Relaxed point defects in TlLaW2O8 (I-4)

Each is one defect in a periodic cell, named by the atoms that it adds and removes. Nearby atoms may have rearranged, and its site needn't be the most stable one. Unless it was free, the lattice is the bulk crystal's, which may come from another functional.

One Tl vacancy (La5O40Tl4W10), relaxed in r2SCAN:
59
Lattice="-8.3233 -2.7744 6.0222 -8.3233 -2.7744 -6.0222 2.7744 -8.3233 -6.0222" pbc="T T T"
O -6.789 -9.199 -9.95
La -8.267 -11.101 -8.965
W -5.541 -8.32 -9.011
O -4.664 -9.556 -8.09
O -6.411 -7.058 -8.088
O -7.668 -9.596 -7.085
O -2.084 -9.634 -7.057
O -8.978 -7.013 -7.067
O -3.429 -7.023 -7.036
Tl -11.117 -11.095 -6.028
W -8.307 -8.315 -6.034
W -2.766 -8.339 -6.01
Tl -5.546 -5.53 -6.016
O -12.573 -13.205 -4.988
O -9.623 -8.977 -5.008
O -4.047 -8.979 -4.959
O -1.465 -7.669 -4.977
O -7.012 -7.633 -4.988
O -9.623 -3.442 -4.988
O -9.589 -11.959 -3.957
O -7.09 -10.213 -3.954
O -12.606 -10.221 -3.921
O -9.589 -6.426 -3.921
O -4.041 -6.399 -3.941
O -7.083 -4.673 -3.928
O -1.508 -4.699 -3.941
La -5.552 -8.38 -3.08
W -8.327 -11.09 -3.034
La -11.098 -8.323 -3.011
W -8.331 -5.552 -2.989
W -2.774 -5.549 -3.011
La -5.605 -2.771 -2.942
O -3.65 -9.857 -2.094
O -9.2 -9.831 -2.102
O -12.995 -6.815 -2.102
O -7.462 -6.814 -2.066
O -1.924 -6.815 -2.081
O -9.208 -4.316 -2.068
O -3.625 -4.283 -2.081
O -6.204 -4.276 -1.063
O -6.216 -9.798 -1.034
O -4.894 -6.859 -1.045
O -15.979 -6.848 -1.034
O -10.444 -6.849 -1.014
O -11.788 -4.238 -1.034
Tl -8.326 -8.342 0.006
W -5.565 -5.557 -0.012
W -11.106 -5.533 0.012
Tl -2.755 -2.777 -0.006
W 0 0 0
O -12.408 -6.203 1.045
O -6.86 -6.239 1.034
O -4.249 -4.895 1.014
O -9.825 -4.893 1.063
O -6.782 -3.659 2.068
O -4.283 -1.913 2.066
La -8.32 -5.492 2.942
W -5.545 -2.782 2.989
O -10.222 -4.015 3.928
